Relaxed structures: In0.625Al0.375As/In0.0625Ga0.9375As0.75Sb0.25 on In0.40625Ga0.59375As(001)

Each layer is strained to the substrate's lattice, and an alloy is one quasirandom cell.

Bulk In0.625Al0.375As, strained in its (001) plane (In0.625Al0.375As), relaxed in r2SCAN+rVV10:
{"group": "Pm", "cell": {"a": 8.242, "b": 8.242, "c": 12.048, "beta": 90.0}, "sites": [["Al", "1a", 0.5044, 0, 0.5674], ["Al", "1b", 0.5036, 0.5, 0.058], ["Al", "1b", 0.5038, 0.5, 0.5669], ["Al", "1b", 0.9954, 0.5, 0.5665], ["Al", "2c", 0.7458, 0.2539, 0.8083], ["As", "1a", 0.25, 0, 0.1876], ["As", "1a", 0.2626, 0, 0.6822], ["As", "1a", 0.7359, 0, 0.6968], ["As", "1a", 0.7502, 0, 0.1916], ["As", "1b", 0.2496, 0.5, 0.6727], ["As", "1b", 0.2632, 0.5, 0.178], ["As", "1b", 0.7367, 0.5, 0.1819], ["As", "1b", 0.7494, 0.5, 0.6876], ["As", "2c", 0.5016, 0.25, 0.4547], ["As", "2c", 0.5123, 0.2633, 0.9351], ["As", "2c", 0.9882, 0.25, 0.9255], ["As", "2c", 0.999, 0.2633, 0.4451], ["In", "1a", 0.5036, 0, 0.0579], ["In", "1a", 0.9945, 0, 0.567], ["In", "1a", 0.9966, 0, 0.0578], ["In", "1b", 0.9967, 0.5, 0.0579], ["In", "2c", 0.2544, 0.2546, 0.8084], ["In", "2c", 0.2548, 0.2545, 0.3167], ["In", "2c", 0.7457, 0.2546, 0.3173]]}

Bulk In0.0625Ga0.9375As0.75Sb0.25, strained in its (001) plane (12 As, 15 Ga, 1 In and 4 Sb atoms), relaxed in r2SCAN+rVV10:
32
Lattice="8.242 0 0 0 8.242 0 0 0 11.5227" pbc="T T T"
Ga 8.124 4.027 0.737
Ga 4.226 4.117 0.672
Ga 4.15 0.007 0.754
In 8.238 0.086 0.834
Sb 2.067 4.104 2.173
As 6.161 4.101 2.187
As 2.176 0.014 2.274
As 6.079 0.011 2.265
Ga 6.148 2.067 3.603
Ga 6.165 6.169 3.581
Ga 2.094 1.996 3.719
Ga 2.074 6.246 3.692
As 8.196 2.045 5.016
As 4.168 2.059 5.041
As 4.165 6.181 5.035
As 8.194 6.198 5.013
Ga 4.221 0.012 6.405
Ga 8.132 -0.001 6.426
Ga 4.209 4.108 6.388
Ga 8.145 4.123 6.403
Sb 2.072 0.016 7.901
As 6.159 0.017 7.887
Sb 2.083 4.109 7.876
As 6.149 4.109 7.868
Ga 6.085 6.187 9.232
Ga 6.156 2.06 9.31
Ga 2.186 6.17 9.429
Ga 2.075 2.079 9.494
As 8.188 2.125 10.744
Sb 8.201 6.116 10.748
As 4.166 2.047 10.828
As 4.19 6.198 10.83

A superlattice of the two layers (7 Al, 43 As, 22 Ga, 19 In and 5 Sb atoms), relaxed in r2SCAN:
96
Lattice="8.242 0 0 0 8.242 0 0 0 35.3584" pbc="T T T"
In 0.023 4.12 0.669
Al 4.11 4.128 0.699
In 4.134 8.221 0.734
In 8.234 8.24 0.707
As 6.086 4.126 2.124
As 2.168 4.125 2.177
As 2.055 8.236 2.297
As 6.193 8.236 2.297
In 2.101 2.096 3.828
In 6.149 2.113 3.781
In 2.097 6.144 3.837
In 6.153 6.127 3.792
As 8.221 2.175 5.344
As 8.222 6.066 5.355
As 4.152 2.064 5.456
As 4.151 6.178 5.46
Al 4.164 0.001 6.808
In 8.189 0.003 6.804
Al 4.158 4.12 6.807
Al 8.199 4.118 6.807
As 2.058 4.12 8.068
As 2.164 0.002 8.179
As 6.176 4.12 8.257
As 6.065 0.001 8.367
In 2.097 2.1 9.7
Al 6.148 2.092 9.699
In 2.095 6.143 9.697
Al 6.149 6.151 9.697
As 8.144 2.066 11.103
As 8.144 6.178 11.104
As 4.225 2.173 11.218
As 4.224 6.071 11.214
In 4.143 0 12.681
In 8.214 0.002 12.685
Al 4.158 4.123 12.69
In 8.196 4.121 12.704
As 2.17 4.122 14.112
As 2.059 0.001 14.242
As 6.058 4.123 14.209
As 6.177 0.002 14.283
In 2.105 2.107 15.781
In 6.132 2.077 15.818
In 2.104 6.137 15.779
In 6.136 6.169 15.818
As 0.002 2.163 17.32
As 0.003 6.085 17.318
As 4.112 2.045 17.464
As 4.113 6.2 17.459
In 0.023 0.002 18.791
Ga 4.187 4.125 18.789
Ga 8.161 4.126 18.758
Ga 4.109 8.241 18.871
As 6.184 4.127 20.211
Sb 2.044 4.127 20.272
As 2.134 8.239 20.348
As 6.115 8.239 20.272
Ga 6.18 2.067 21.604
Ga 6.17 6.178 21.625
Ga 2.061 1.992 21.762
Ga 2.069 6.254 21.781
As 4.176 2.057 23.035
As 8.185 2.045 23.067
As 4.175 6.188 23.083
As 8.185 6.199 23.072
Ga 4.225 0.027 24.431
Ga 4.214 4.097 24.405
Ga 8.14 4.122 24.447
Ga 8.126 0.001 24.465
Sb 2.072 0.021 25.922
As 6.157 0.019 25.912
Sb 2.087 4.104 25.901
As 6.146 4.106 25.896
Ga 6.086 6.19 27.248
Ga 6.16 2.057 27.325
Ga 2.187 6.172 27.445
Ga 2.072 2.074 27.521
As 4.177 2.041 28.829
As 8.181 2.11 28.767
Sb 8.197 6.124 28.768
As 4.197 6.2 28.832
Ga 4.237 4.115 30.176
Ga 4.169 0.006 30.275
Ga 8.111 4.022 30.26
In 8.225 0.084 30.403
Sb 2.076 4.099 31.645
As 6.15 4.094 31.715
As 2.208 0.016 31.779
As 6.055 0.009 31.837
Ga 6.145 6.146 33.131
Ga 2.13 2.007 33.197
Ga 6.119 2.081 33.166
Ga 2.105 6.232 33.155
As 0 2.04 34.449
As 0.001 6.198 34.445
As 4.128 2.145 34.625
As 4.126 6.084 34.574
